Relaxed point defects in Mg3CdSe4 (P-43m)

Each is one defect in a periodic cell, named by the atoms that it adds and removes. Nearby atoms may have rearranged, and its site needn't be the most stable one. Unless it was free, the lattice is the bulk crystal's, which may come from another functional.

As in place of one Se atom (AsCd12Mg36Se47, atomic moments summing to 0.5 μB), relaxed in r2SCAN+rVV10:
96
Lattice="5.9701 11.9401 5.9701 5.9701 5.9701 -11.9401 -5.9701 11.9401 -5.9701" pbc="T T T"
Mg 0.001 14.97 -14.94
Mg 3.072 17.935 -14.816
Se 4.446 13.449 -13.459
Se 4.411 25.384 -13.492
Se 1.546 16.379 -13.449
Cd 5.91 6.166 -11.954
Mg 2.996 14.91 -11.935
Cd 0.004 17.893 -11.929
Mg 2.973 20.901 -11.935
Cd 5.963 23.896 -11.944
Se 4.431 10.383 -10.408
Se 1.542 13.451 -10.421
Se 7.491 13.45 -10.417
Se -1.532 16.368 -10.406
Se 4.445 16.374 -10.407
Se 1.523 19.436 -10.41
Se 7.501 19.46 -10.404
Se 4.422 22.375 -10.418
Se 7.485 25.429 -10.414
Mg 2.985 11.924 -8.954
Mg 0.027 14.922 -8.98
Mg 5.972 14.91 -8.958
Mg 2.982 17.905 -8.959
Mg 8.93 17.903 -8.974
Mg 5.949 20.91 -8.966
Mg 2.976 23.898 -8.955
Mg 8.94 23.896 -8.963
Mg 5.865 8.838 -8.929
Se -1.471 13.419 -7.573
Se 10.334 19.504 -7.564
Se 7.464 10.348 -7.542
Se 1.528 10.397 -7.498
Se 4.439 13.459 -7.504
Se 1.527 16.381 -7.495
Se 7.487 16.382 -7.503
Se 4.428 19.444 -7.51
Se 1.518 22.36 -7.506
Se 7.461 22.383 -7.511
Se 4.433 25.446 -7.52
Se 4.362 7.441 -7.443
Mg -2.938 14.845 -6.069
Mg -3.012 9.004 -5.956
Cd 0.006 11.927 -5.962
Cd 5.979 11.916 -5.999
Mg 2.986 14.918 -5.974
Mg 8.966 14.936 -5.983
Cd -0.011 17.903 -5.962
Cd 5.955 17.913 -5.984
Mg 2.964 20.89 -5.98
Mg 8.907 20.926 -5.98
Cd 5.939 23.904 -5.976
Mg 2.958 8.952 -5.943
Se 7.496 13.468 -4.468
Se -1.544 16.342 -4.474
Se 10.419 16.431 -4.472
Se 4.422 22.346 -4.46
Se 1.512 7.488 -4.428
Se -1.523 10.421 -4.415
Se 4.446 10.408 -4.448
As -4.363 13.452 -4.406
Se 1.532 13.464 -4.442
Se 4.429 16.391 -4.447
Se 7.479 19.442 -4.448
Se 1.505 19.456 -4.429
Mg 2.983 5.963 -2.986
Mg -0.004 8.944 -2.97
Mg 5.964 8.949 -2.983
Mg 2.984 11.931 -2.988
Mg 0.009 14.933 -2.995
Mg 5.951 14.911 -3.006
Mg -3.005 17.863 -3.009
Mg 2.981 17.93 -2.987
Mg 8.915 17.889 -2.995
Mg -0.019 20.915 -2.959
Mg 5.954 20.904 -2.99
Mg 2.963 23.868 -3.004
Se 1.534 4.425 -1.54
Se 4.438 7.492 -1.529
Se 1.532 10.403 -1.524
Se -1.46 13.502 -1.46
Se 4.425 13.47 -1.536
Se 1.524 16.403 -1.539
Se 7.462 16.368 -1.536
Se 4.409 19.481 -1.526
Se 1.48 22.419 -1.49
Cd 0.001 5.934 0.002
Mg 2.982 8.94 0.005
Cd 0.032 11.927 0.032
Cd 5.954 11.943 -0.009
Mg 2.974 14.938 -0.011
Mg 8.941 14.932 -0.005
Cd 5.952 17.935 -0.021
Se 4.433 10.413 1.524
Se 7.483 13.473 1.52
Se 4.425 16.41 1.505
Mg 5.957 14.955 2.954

Li in place of one Cd atom (Cd11LiMg36Se48, charge -1), relaxed in r2SCAN+rVV10:
96
Lattice="5.9701 11.9401 5.9701 5.9701 5.9701 -11.9401 -5.9701 11.9401 -5.9701" pbc="T T T"
Li -0.001 17.907 -17.907
Se 1.531 16.379 -13.48
Cd -0.002 17.915 -11.969
Mg 2.98 14.929 -11.949
Mg 2.986 20.897 -11.949
Se 4.438 10.405 -10.409
Se 1.53 13.472 -10.409
Se -1.524 16.387 -10.421
Se 4.442 16.381 -10.413
Se 1.528 19.439 -10.415
Se 4.447 22.353 -10.417
Mg 6.002 8.913 -9.002
Mg 2.986 11.932 -8.96
Mg -0.009 14.924 -8.954
Mg 5.979 14.93 -8.951
Mg 2.987 17.913 -8.954
Mg 5.978 20.898 -8.954
Mg 2.991 23.887 -8.959
Mg 5.938 26.909 -9.003
Se 4.434 7.507 -7.512
Se 1.52 10.417 -7.495
Se 7.492 10.404 -7.507
Se -1.542 13.477 -7.505
Se 4.437 13.473 -7.501
Se 1.525 16.386 -7.497
Se 7.506 16.383 -7.499
Se 4.441 19.444 -7.495
Se 7.505 22.346 -7.489
Se 1.529 22.361 -7.496
Se 4.448 25.419 -7.51
Mg 2.986 8.954 -5.978
Cd -0.028 11.945 -5.973
Cd 5.984 11.948 -5.975
Mg 2.985 14.93 -5.966
Cd -0.005 17.918 -5.957
Cd 5.995 17.92 -5.968
Mg 2.984 20.902 -5.96
Mg 8.999 20.852 -6.003
Cd 5.965 23.882 -5.976
Mg -3.032 14.882 -5.937
Mg 9.002 14.971 -5.939
Se -4.501 13.413 -4.5
Se 10.47 16.441 -4.501
Se 1.53 7.502 -4.44
Se -1.539 10.41 -4.44
Se 4.444 10.417 -4.446
Se 1.525 13.469 -4.442
Se 7.509 13.479 -4.447
Se -1.537 16.375 -4.449
Se 4.445 16.391 -4.442
Se 1.523 19.45 -4.431
Se 7.506 19.45 -4.433
Se 4.434 22.365 -4.434
Mg 2.981 5.962 -2.984
Mg -0.009 8.959 -2.99
Mg 5.973 8.96 -2.985
Mg 2.986 11.943 -2.983
Mg -3.032 11.973 -3.032
Mg -0.009 14.927 -2.984
Mg 5.98 14.932 -2.986
Mg -2.983 17.906 -2.983
Mg 2.982 17.917 -2.98
Mg 8.998 17.879 -3.033
Mg 5.963 20.895 -2.988
Mg 0.031 20.942 -2.937
Mg 2.937 23.849 -2.941
Se 1.532 4.434 -1.532
Se -1.529 7.495 -1.529
Se 4.439 7.503 -1.533
Se 1.528 10.411 -1.528
Se -1.538 13.462 -1.538
Se 4.445 13.473 -1.529
Se 1.523 16.382 -1.524
Se 7.506 16.394 -1.537
Se -1.535 19.446 -1.536
Se 4.431 19.45 -1.523
Se 1.469 22.412 -1.47
Cd -0.001 5.95 -0.002
Mg 2.99 8.96 0.009
Cd 5.974 11.95 0.024
Cd 0.001 11.953 0.001
Mg 2.987 14.928 0.009
Mg 8.953 14.925 -0.007
Cd 0 17.939 -0.001
Cd 5.965 17.912 -0.006
Mg 2.937 20.94 -0.032
Se 1.527 7.495 1.527
Se 4.442 10.413 1.535
Se 1.539 13.463 1.539
Se 7.508 13.479 1.536
Se 4.452 16.376 1.534
Se 1.535 19.445 1.534
Mg 3.033 11.974 3.033
Mg 5.938 14.882 3.028
Mg 2.982 17.903 2.981
Se 4.501 13.415 4.5

Li in place of one Cd atom (Cd11LiMg36Se48, charge +1), relaxed in r2SCAN+rVV10:
96
Lattice="5.9701 11.9401 5.9701 5.9701 5.9701 -11.9401 -5.9701 11.9401 -5.9701" pbc="T T T"
Mg 2.99 11.959 -14.907
Mg -0.027 14.962 -14.926
Se 1.586 16.394 -13.515
Se 4.395 25.364 -13.401
Mg 3.065 14.953 -11.988
Cd -0.023 11.967 -11.895
Cd 0.105 17.916 -11.941
Mg 3.028 20.872 -11.943
Se 4.457 10.453 -10.495
Se 1.612 13.495 -10.478
Se -1.448 16.398 -10.439
Se 4.482 16.413 -10.43
Se 1.584 19.453 -10.394
Se 7.469 19.474 -10.425
Se 4.448 22.369 -10.426
Mg 3.024 11.992 -8.991
Mg 0.194 15.039 -9.04
Mg 6.009 14.962 -8.964
Mg 0.036 8.993 -8.923
Mg -2.835 12.144 -8.897
Mg 3.079 17.963 -8.943
Mg 8.928 17.996 -8.919
Mg 0.042 20.899 -8.941
Mg 5.978 20.937 -8.943
Mg 3.013 23.892 -8.943
Mg 5.633 9.223 -8.689
Se -1.22 13.556 -7.565
Se 4.431 7.424 -7.475
Se 1.645 10.409 -7.518
Se 7.513 10.37 -7.515
Se 4.497 13.48 -7.514
Se 1.64 16.447 -7.475
Se 7.511 16.408 -7.487
Se 4.473 19.499 -7.45
Se 10.402 19.473 -7.502
Se 1.558 22.36 -7.484
Se 7.473 22.406 -7.479
Se 4.444 25.429 -7.479
Se -4.149 11.101 -6.832
Mg -2.82 14.883 -6.137
Mg 2.998 3.021 -5.96
Cd -0.024 6.012 -5.959
Cd 0.17 11.97 -5.978
Cd 6.005 11.963 -5.951
Mg 3.076 14.956 -5.963
Cd 0.038 17.892 -5.964
Li 11.478 17.934 -5.97
Mg 8.936 20.894 -6.021
Mg 3.01 8.929 -5.929
Mg 8.939 14.971 -5.912
Cd 6.005 17.946 -5.947
Mg 3.006 20.945 -5.93
Mg -2.841 9.025 -5.789
Se -4.158 12.818 -5.118
Se -1.536 16.345 -4.457
Se 1.606 7.435 -4.428
Se -1.221 10.369 -4.398
Se 4.487 10.401 -4.443
Se 1.632 13.512 -4.421
Se 7.502 13.472 -4.411
Se 4.478 16.429 -4.409
Se 10.412 16.391 -4.438
Se 1.547 19.468 -4.385
Se 7.519 19.479 -4.415
Se 4.418 22.393 -4.35
Mg -0.319 20.645 -3.208
Mg -2.822 11.787 -3.058
Mg -0.026 2.998 -2.962
Mg 3.074 5.938 -2.973
Mg 3.057 11.949 -2.978
Mg 0.045 14.929 -3.001
Mg 5.983 14.944 -2.957
Mg -2.989 17.881 -3.004
Mg 8.935 17.861 -3.012
Mg 0.173 8.881 -2.908
Mg 3.019 17.924 -2.929
Se -1.55 13.474 -1.614
Se 1.588 4.42 -1.534
Se -1.464 7.49 -1.538
Se 4.485 7.508 -1.499
Se 1.601 10.451 -1.503
Se 4.47 13.486 -1.497
Se 1.544 16.389 -1.522
Se 7.479 16.409 -1.491
Se 4.417 19.53 -1.499
Cd 0.105 6 -0.023
Mg 3.032 8.998 0.005
Cd 0.007 11.978 -0.043
Cd 6.048 11.99 0.002
Mg 3 14.94 0.023
Cd 0.064 17.915 0.038
Se 1.591 7.53 1.537
Se 4.45 10.505 1.541
Se 4.44 16.413 1.538
Se 1.551 19.493 1.547
Se 7.534 13.511 1.573

P in place of one Se atom (Cd6Mg18PSe23, charge +1), relaxed in r2SCAN+rVV10:
48
Lattice="-5.9701 -5.9701 5.9701 -5.9701 5.9701 5.9701 -5.9701 0 -11.9401" pbc="T T T"
Se -7.522 -1.53 -10.3
Se -7.675 1.483 -7.397
Se -10.461 4.483 -7.408
Cd -5.849 0.09 -6.08
Mg -9.074 2.969 -5.874
Mg -8.976 -2.849 -5.845
Se -7.248 -1.495 -4.537
Se -10.473 1.457 -4.365
P -10.194 -3.92 -3.907
Mg -8.855 -0.12 -3.15
Mg -12.424 -3.148 -3.148
Mg -2.987 0.047 -3.051
Mg -5.992 2.948 -3.023
Mg -11.909 2.983 -2.906
Se -10.183 -2.2 -2.21
Se -7.524 1.449 -1.601
Se -10.339 4.45 -1.552
Se -4.344 -1.468 -1.505
Se -13.55 1.599 -1.479
Mg -8.818 -3.1 -0.139
Cd -0.301 -0.132 -0.121
Mg -8.88 2.984 -0.061
Cd -5.962 0.006 -0.029
Cd -12.264 0.315 0.333
Se -7.532 -1.528 1.438
Se -10.362 -4.359 1.454
Se -10.314 1.518 1.49
Se -7.484 4.435 1.535
Se -13.547 -1.529 1.565
Se -4.479 1.524 1.553
Mg -6.014 -2.941 2.945
Mg -8.934 -0.047 2.985
Mg -3.107 -0.03 3.046
Mg -11.79 3.03 2.992
Mg -5.991 2.983 3.016
Mg -14.885 0.125 3.089
Se -7.539 -4.374 4.438
Se -10.436 -1.569 4.38
Se -13.197 1.471 4.45
Se -4.528 -1.554 4.487
Se -7.526 1.527 4.453
Mg -9.064 -2.982 5.961
Cd -11.819 -0.076 6.044
Cd -6.027 -0.008 5.991
Mg -8.952 2.978 6.005
Se -7.699 -1.441 7.463
Se -10.418 1.567 7.545
Mg -9.032 0.054 9.03

P in place of one Se atom (Cd6Mg18PSe23, charge +3), relaxed in r2SCAN+rVV10:
48
Lattice="-5.9701 -5.9701 5.9701 -5.9701 5.9701 5.9701 -5.9701 0 -11.9401" pbc="T T T"
Se -7.592 -1.599 -10.311
Se -7.659 1.479 -7.464
Se -10.414 -1.635 -7.33
Cd -5.793 0.25 -6.106
Mg -9.161 2.911 -5.96
Mg -8.714 -2.789 -5.798
Se -7.177 -1.281 -4.512
Se -10.511 1.469 -4.378
P -9.323 -3.85 -3.36
Mg -8.823 0.04 -3.153
Mg -2.993 0.119 -3.042
Mg -5.991 2.943 -3.045
Mg -12.039 2.881 -2.937
Mg -12.56 -2.721 -2.804
Se -10.175 -2.069 -2.141
Se -7.481 -4.312 -1.975
Se -7.474 1.484 -1.574
Se -4.301 -1.451 -1.52
Se -13.623 1.495 -1.465
Se -10.554 4.271 -1.415
Mg -8.753 -2.979 -0.052
Mg -8.913 2.892 -0.051
Cd -5.907 0.014 -0.044
Cd -12.309 0.294 0.379
Se -10.3 -4.274 1.428
Se -13.593 -1.627 1.497
Se -7.427 -1.502 1.483
Se -10.326 1.438 1.486
Se -7.6 4.439 1.507
Se -4.472 1.512 1.561
Mg -11.637 3.187 2.819
Mg -6.049 2.944 2.94
Mg -5.976 -2.94 3.03
Mg -8.906 -0.066 2.989
Mg -3.136 -0.079 3.036
Mg -15.045 -0.369 3.145
Se -10.456 -1.561 4.359
Se -7.529 1.512 4.431
Se -4.534 4.428 4.425
Se -7.532 -4.368 4.46
Cd -6.438 5.611 5.683
Cd -5.997 0.009 5.934
Mg -9.07 -3.007 5.976
Mg -8.979 2.928 5.965
Cd -11.801 -0.27 6.112
Se -7.71 -1.381 7.415
Se -10.565 1.574 7.43
Mg -9.163 0.079 8.945

P in place of one Se atom (Cd6Mg18PSe23, charge +2, atomic moments summing to 0.5 μB), relaxed in r2SCAN+rVV10:
48
Lattice="-5.9701 -5.9701 5.9701 -5.9701 5.9701 5.9701 -5.9701 0 -11.9401" pbc="T T T"
Se -7.543 -1.545 -10.316
Se -7.67 1.439 -7.371
Cd -5.825 0.099 -6.037
Mg -8.9 -2.749 -5.892
Mg -9.099 2.968 -5.893
Se -7.227 -1.463 -4.486
Se -10.491 1.473 -4.381
P -9.945 -3.724 -3.709
Mg -8.794 0.022 -3.172
Mg -3.011 0.069 -3.056
Mg -12.417 -3.03 -2.921
Mg -11.968 2.947 -2.926
Se -10.135 -2.052 -2.134
Se -7.489 1.503 -1.579
Se -4.332 -1.474 -1.509
Se -13.601 1.576 -1.477
Se -10.42 4.389 -1.518
Mg -8.776 -3.08 -0.051
Cd -5.943 0.003 -0.049
Mg -8.893 2.976 -0.039
Cd -12.284 0.349 0.351
Se -10.375 -4.318 1.461
Se -7.485 -1.512 1.461
Se -10.309 1.491 1.496
Se -4.479 1.514 1.539
Se -7.517 4.461 1.521
Se -13.582 -1.516 1.553
Mg -11.955 -2.964 2.961
Mg -5.996 -2.97 2.954
Mg -8.917 -0.056 2.999
Mg -3.117 -0.033 3.019
Mg -11.746 3.029 2.986
Mg -6.022 2.955 2.956
Mg -14.917 -0.022 3.181
Se -7.547 -4.378 4.43
Se -10.412 -1.558 4.405
Se -13.265 1.497 4.391
Se -4.527 -1.555 4.49
Se -7.533 1.536 4.45
Se -4.487 4.42 4.451
Cd -6.39 5.648 5.66
Mg -9.046 -2.994 5.984
Cd -11.864 -0.081 6
Cd -6.028 0.011 5.963
Mg -8.977 2.954 6.009
Se -7.618 -1.482 7.477
Se -10.449 1.532 7.513
Mg -9.047 0.023 8.981

P in place of one Se atom (Cd12Mg36PSe47, charge -1), relaxed in r2SCAN+rVV10:
96
Lattice="5.9701 11.9401 5.9701 5.9701 5.9701 -11.9401 -5.9701 11.9401 -5.9701" pbc="T T T"
Mg 0 14.957 -14.931
Se 1.548 16.37 -13.455
Cd 0.009 17.926 -11.976
Mg 2.993 20.896 -11.952
Mg 3.021 8.953 -11.939
Cd 0.01 11.955 -11.931
Mg -2.975 14.935 -11.933
Mg 2.995 14.929 -11.935
Se 4.433 10.428 -10.39
Se 1.539 13.481 -10.4
Se -1.512 16.4 -10.42
Se 4.456 16.38 -10.398
Se 1.537 19.442 -10.408
Se 4.451 22.354 -10.406
Mg 3.021 5.967 -8.961
Mg 6.034 8.901 -9.012
Mg 0.003 14.938 -8.954
Mg 2.995 17.917 -8.953
Mg 0.012 20.904 -8.956
Mg 2.998 23.888 -8.952
Mg 0.007 8.965 -8.946
Mg -2.991 11.937 -8.921
Mg 2.985 11.944 -8.945
Mg 5.98 14.922 -8.943
Mg 5.984 20.902 -8.947
Se 4.427 7.524 -7.49
Se 1.52 10.43 -7.482
Se 7.496 10.425 -7.478
Se -1.52 13.494 -7.514
Se 4.438 13.481 -7.484
Se 1.54 16.393 -7.496
Se 7.502 16.382 -7.491
Se 4.448 19.449 -7.491
Se 1.537 22.362 -7.491
Se 7.506 22.359 -7.486
Se 4.45 25.418 -7.496
Cd 0.01 5.985 -5.962
Mg -2.991 8.987 -5.97
Mg 2.986 8.968 -5.966
Cd -0.036 11.956 -5.961
Cd 5.984 11.951 -5.962
Mg 2.984 14.934 -5.957
Mg 8.979 14.94 -5.956
Cd 0.008 17.921 -5.956
Cd 5.989 17.926 -5.958
Mg 2.996 20.908 -5.957
Mg -3.042 14.87 -5.907
Cd -5.806 12.104 -5.808
Se 10.428 16.395 -4.463
Se 1.54 7.512 -4.431
Se -1.516 10.4 -4.423
Se 4.444 10.424 -4.43
P -4.387 13.521 -4.387
Se 1.531 13.472 -4.433
Se 7.509 13.484 -4.426
Se -1.508 16.395 -4.445
Se 4.449 16.393 -4.433
Se 1.543 19.453 -4.432
Se 7.512 19.452 -4.428
Se 4.45 22.366 -4.433
Mg 0 2.984 -2.951
Mg -2.977 5.975 -2.977
Mg 2.995 5.975 -2.985
Mg 0.004 8.959 -2.975
Mg 2.986 11.947 -2.975
Mg -3.043 11.997 -3.042
Mg -0.014 14.925 -2.977
Mg 5.983 14.939 -2.974
Mg -2.979 17.89 -2.979
Mg 2.988 17.917 -2.972
Mg 0.014 20.91 -2.962
Se 1.55 4.458 -1.538
Se -1.516 7.496 -1.516
Se 4.455 7.511 -1.532
Se 1.542 10.41 -1.514
Se -1.515 13.46 -1.514
Se 4.449 13.479 -1.523
Se 1.534 16.383 -1.519
Se 7.508 16.396 -1.521
Se -1.53 19.439 -1.53
Se 4.444 19.448 -1.521
Se 1.508 22.365 -1.513
Cd 0.01 5.946 0.01
Mg 2.996 8.952 0.01
Cd 0.011 11.954 0.011
Cd 5.982 11.956 0.018
Mg 2.993 14.932 0.014
Cd 0.007 17.925 0.007
Se 1.538 7.499 1.539
Se 4.45 10.412 1.531
Se 1.548 13.47 1.549
Se 7.512 13.482 1.541
Se 4.455 16.389 1.535
Se 1.538 19.446 1.538
Mg 3.012 11.947 3.012
Se 4.458 13.452 4.457

P in place of one Se atom (Cd12Mg36PSe47, atomic moments summing to 0.5 μB), relaxed in r2SCAN+rVV10:
96
Lattice="5.9701 11.9401 5.9701 5.9701 5.9701 -11.9401 -5.9701 11.9401 -5.9701" pbc="T T T"
Mg 0.01 14.976 -14.942
Mg 3.044 17.989 -14.861
Se 1.555 16.403 -13.466
Cd 5.961 6.2 -11.936
Cd -0.02 11.966 -11.945
Mg 3.002 14.924 -11.945
Cd 0.009 17.891 -11.922
Mg 2.982 20.904 -11.926
Se 4.455 10.371 -10.398
Se 1.553 13.457 -10.421
Se -1.525 16.366 -10.399
Se 4.449 16.378 -10.404
Se 1.53 19.436 -10.404
Se 4.434 22.375 -10.41
Se 7.495 25.429 -10.412
Mg -0.008 8.965 -8.957
Mg 3.001 11.921 -8.955
Mg 0.029 14.917 -8.968
Mg 5.978 14.914 -8.956
Mg 2.986 17.905 -8.951
Mg 5.959 20.908 -8.959
Mg 2.984 23.9 -8.952
Mg 5.915 8.817 -8.937
Mg -0.001 20.888 -8.947
Se -1.477 13.416 -7.556
Se 10.352 19.499 -7.554
Se 7.474 10.35 -7.531
Se 1.541 10.395 -7.495
Se 4.448 13.461 -7.501
Se 1.531 16.38 -7.488
Se 7.494 16.386 -7.5
Se 4.435 19.444 -7.505
Se 1.525 22.362 -7.503
Se 7.474 22.38 -7.504
Se 4.445 25.45 -7.52
Se 4.383 7.444 -7.448
Mg 2.981 2.994 -5.974
Cd -0.008 5.996 -5.988
Mg -3.005 9.008 -5.955
Cd 0.018 11.922 -5.961
Cd 5.987 11.918 -5.995
Mg -2.962 14.795 -6.022
Mg 2.994 14.917 -5.97
Mg 8.98 14.945 -5.983
Cd -0.017 17.893 -5.955
Cd 5.963 17.915 -5.98
Mg 2.967 20.887 -5.977
Mg 8.923 20.924 -5.974
Mg 2.972 8.947 -5.941
Se 7.509 13.476 -4.467
Se -1.552 16.326 -4.467
Se 10.441 16.448 -4.479
Se 4.431 22.344 -4.461
Se 1.518 7.488 -4.417
Se -1.528 10.437 -4.413
Se 4.455 10.409 -4.443
P -4.398 13.449 -4.408
Se 1.539 13.464 -4.439
Se 4.436 16.393 -4.444
Se 7.488 19.444 -4.445
Se 1.505 19.451 -4.426
Mg -0.004 3.013 -3.011
Mg -2.991 5.985 -2.989
Mg 2.986 5.953 -2.969
Mg -0.007 8.955 -2.968
Mg 2.992 11.932 -2.984
Mg 0.017 14.934 -2.988
Mg 5.96 14.915 -3.003
Mg -2.999 17.863 -3.002
Mg 2.987 17.931 -2.984
Mg 8.929 17.892 -2.995
Mg -0.015 20.918 -2.956
Mg 2.972 23.865 -3.004
Se 1.544 4.403 -1.516
Se -1.515 7.477 -1.515
Se 4.441 7.491 -1.521
Se 1.537 10.408 -1.522
Se -1.467 13.506 -1.468
Se 4.434 13.473 -1.533
Se 1.532 16.404 -1.533
Se 7.473 16.371 -1.536
Se -1.549 19.414 -1.548
Se 4.417 19.482 -1.522
Se 1.486 22.423 -1.49
Cd 0.009 5.932 0.008
Mg 2.985 8.944 0.009
Cd 0.026 11.931 0.026
Cd 5.962 11.945 -0.006
Mg 2.982 14.938 -0.007
Cd 0.001 17.926 0
Se 1.529 7.481 1.529
Se 4.439 10.417 1.525
Se 1.533 13.488 1.535
Se 7.493 13.474 1.521
Se 4.436 16.41 1.508
Mg 2.97 11.937 2.972

Ag in place of one Mg atom (AgCd6Mg17Se24, charge -1), relaxed in r2SCAN+rVV10:
48
Lattice="-5.9701 -5.9701 5.9701 -5.9701 5.9701 5.9701 -5.9701 0 -11.9401" pbc="T T T"
Mg -8.946 0.001 -8.935
Se -7.544 1.489 -7.462
Mg -8.965 -3.002 -5.957
Cd -6.012 0.001 -5.986
Mg -8.942 2.973 -5.979
Se -10.363 -4.488 -4.477
Se -7.504 -1.537 -4.423
Se -10.416 1.54 -4.439
Ag -11.937 -2.964 -2.99
Mg -5.987 -2.987 -2.971
Mg -14.908 0.002 -2.998
Mg -8.967 0.002 -2.973
Mg -2.985 -0.007 -2.986
Mg -11.939 2.99 -2.984
Se -7.501 -4.451 -1.514
Se -10.352 -1.477 -1.475
Se -4.445 -1.531 -1.523
Se -13.46 1.537 -1.528
Se -7.484 1.542 -1.529
Se -10.409 4.44 -1.519
Mg -8.966 -2.973 0.002
Cd -17.866 -0.003 0.012
Cd -11.919 -0.007 -0.014
Cd -5.978 -0.002 0.004
Mg -8.958 2.982 -0.001
Se -10.408 -4.463 1.524
Se -13.456 -1.531 1.526
Se -7.492 -1.53 1.546
Se -10.414 1.547 1.547
Se -4.436 1.519 1.516
Se -7.491 4.441 1.521
Mg -11.932 -2.989 2.963
Mg -5.975 -2.991 3.009
Mg -14.931 -0.002 2.969
Mg -8.953 0.01 2.987
Mg -5.951 2.985 2.97
Se -7.5 -4.464 4.446
Se -10.412 -1.532 4.425
Se -4.447 -1.535 4.445
Se -7.493 1.549 4.425
Mg -8.938 -2.974 5.971
Cd -11.925 -0.002 5.965
Cd -5.981 -0.004 5.98
Mg -8.95 2.984 5.974
Se -7.551 -1.473 7.442
Se -10.423 1.542 7.5
Se -7.498 4.442 7.492
Se -10.401 -1.538 10.391

Ag in place of one Mg atom (AgCd6Mg17Se24, charge +1, atomic moments summing to 1.4 μB), relaxed in r2SCAN+rVV10:
48
Lattice="-5.9701 -5.9701 5.9701 -5.9701 5.9701 5.9701 -5.9701 0 -11.9401" pbc="T T T"
Se -7.506 -1.507 -10.392
Se -10.42 -1.535 -7.485
Se -7.593 1.555 -7.487
Mg -8.883 -2.946 -6.01
Cd -5.917 0.052 -6.017
Cd -11.941 -0.041 -5.943
Mg -9.021 3.029 -5.928
Se -7.44 -1.493 -4.49
Se -10.312 -4.42 -4.448
Se -10.436 1.512 -4.436
Ag -11.94 -3.04 -2.991
Mg -8.903 0.018 -3.045
Mg -2.982 0.003 -2.984
Mg -11.938 3 -2.986
Mg -5.962 2.979 -2.979
Mg -14.975 0.022 -2.925
Se -10.34 -1.554 -1.567
Se -7.435 -4.436 -1.541
Se -4.427 -1.532 -1.534
Se -13.439 1.513 -1.535
Se -7.502 1.524 -1.538
Se -10.397 4.46 -1.55
Mg -8.893 -3.033 0.002
Cd -11.933 -0.04 -0.03
Cd -5.976 -0.013 -0.02
Mg -8.947 2.992 -0.014
Se -10.4 -4.425 1.521
Se -13.451 -1.534 1.517
Se -7.496 -1.529 1.518
Se -10.392 1.493 1.488
Se -4.501 1.533 1.543
Se -7.506 4.44 1.534
Mg -5.977 -2.987 2.98
Mg -14.855 -0.005 3.016
Mg -8.954 -0.021 2.986
Mg -3.046 -0.003 2.954
Mg -11.898 2.987 2.95
Mg -6.012 2.985 3.021
Se -10.412 -1.533 4.449
Se -7.507 -4.421 4.452
Se -7.515 1.491 4.485
Se -4.497 4.475 4.488
Cd -6.015 -5.917 6.013
Mg -9.013 -3.029 5.972
Cd -11.927 -0.013 5.988
Mg -8.959 2.99 5.987
Se -7.569 -1.547 7.539
Se -10.409 1.528 7.511

Ag in place of one Mg atom (AgCd6Mg17Se24, charge +3), relaxed in r2SCAN+rVV10:
48
Lattice="-5.9701 -5.9701 5.9701 -5.9701 5.9701 5.9701 -5.9701 0 -11.9401" pbc="T T T"
Se -7.502 -1.456 -10.367
Se -10.399 -1.499 -7.491
Se -7.613 1.674 -7.423
Se -10.494 4.487 -7.409
Mg -8.801 -2.911 -6.106
Cd -5.895 0.094 -6.03
Mg -9.097 3.071 -5.833
Se -10.292 -4.303 -4.515
Se -7.413 -1.483 -4.534
Se -10.48 1.467 -4.419
Mg -8.918 -0.047 -3.076
Ag -11.941 -3.131 -2.991
Mg -2.982 -0.011 -2.984
Mg -11.937 3.01 -2.988
Mg -6.009 2.975 -2.989
Mg -14.96 -0.042 -2.898
Se -7.4 -4.413 -1.557
Se -10.354 -1.661 -1.567
Se -13.389 1.465 -1.554
Se -7.534 1.483 -1.565
Se -10.401 4.511 -1.575
Se -4.425 -1.535 -1.525
Mg -8.937 3.005 -0.053
Mg -8.833 -3.076 0.047
Cd -11.895 -0.096 -0.034
Cd -5.975 -0.011 -0.024
Se -10.404 -4.41 1.538
Se -13.469 -1.494 1.526
Se -7.471 -1.531 1.533
Se -10.368 1.488 1.457
Se -7.505 4.438 1.526
Se -4.538 1.552 1.559
Mg -11.871 3 2.915
Mg -5.935 -2.986 2.99
Mg -8.956 -0.037 2.987
Mg -14.852 0.053 3.013
Mg -3.047 0.055 2.958
Mg -6.04 2.995 3.059
Se -7.507 -4.402 4.437
Se -10.442 -1.537 4.433
Se -7.541 1.483 4.52
Mg -9.077 -3.069 5.931
Cd -6.041 -5.874 6.021
Cd -6.001 -0.093 6
Cd -11.927 -0.009 5.992
Mg -8.968 3.004 6.028
Se -7.554 -1.651 7.537
Se -10.379 1.492 7.538

Ag in place of one Mg atom (AgCd6Mg17Se24, atomic moments summing to 0.7 μB), relaxed in r2SCAN+rVV10:
48
Lattice="-5.9701 -5.9701 5.9701 -5.9701 5.9701 5.9701 -5.9701 0 -11.9401" pbc="T T T"
Se -7.482 -1.487 -10.401
Se -10.367 -1.501 -7.522
Se -7.565 1.6 -7.423
Cd -11.934 -5.913 -5.96
Mg -8.877 -2.963 -6.04
Cd -5.969 0.057 -5.985
Mg -9.028 3.014 -5.898
Se -10.341 -4.375 -4.517
Se -7.465 -1.52 -4.464
Se -10.446 1.482 -4.414
Ag -11.938 -2.984 -2.986
Mg -14.91 -0.056 -2.98
Mg -8.968 -0.058 -2.989
Mg -2.982 -0.024 -2.985
Mg -11.938 2.996 -2.985
Mg -6.011 2.979 -2.994
Se -13.428 1.483 -1.557
Se -7.467 -4.429 -1.509
Se -10.346 -1.592 -1.45
Se -4.432 -1.542 -1.516
Se -7.528 1.505 -1.541
Se -10.421 4.481 -1.54
Cd -11.927 -0.054 -0.001
Cd -5.981 -0.008 -0.014
Mg -8.968 2.993 -0.025
Mg -8.897 -3.018 0.073
Se -10.406 1.519 1.508
Se -4.47 1.54 1.51
Se -7.502 4.43 1.516
Se -10.413 -4.446 1.56
Se -13.505 -1.499 1.554
Se -7.463 -1.522 1.564
Mg -5.927 -2.988 2.995
Mg -8.955 0.003 2.986
Mg -14.936 0.071 3
Mg -2.969 0.07 2.969
Mg -11.923 2.983 2.976
Mg -5.986 2.98 2.995
Se -7.494 -4.443 4.412
Se -10.444 -1.526 4.406
Se -7.501 1.516 4.465
Se -4.472 4.447 4.461
Mg -9.01 -3.018 5.9
Cd -5.975 -0.055 5.97
Cd -11.923 -0.007 5.982
Mg -8.938 2.993 5.998
Se -7.562 -1.589 7.423
Se -10.381 1.507 7.513
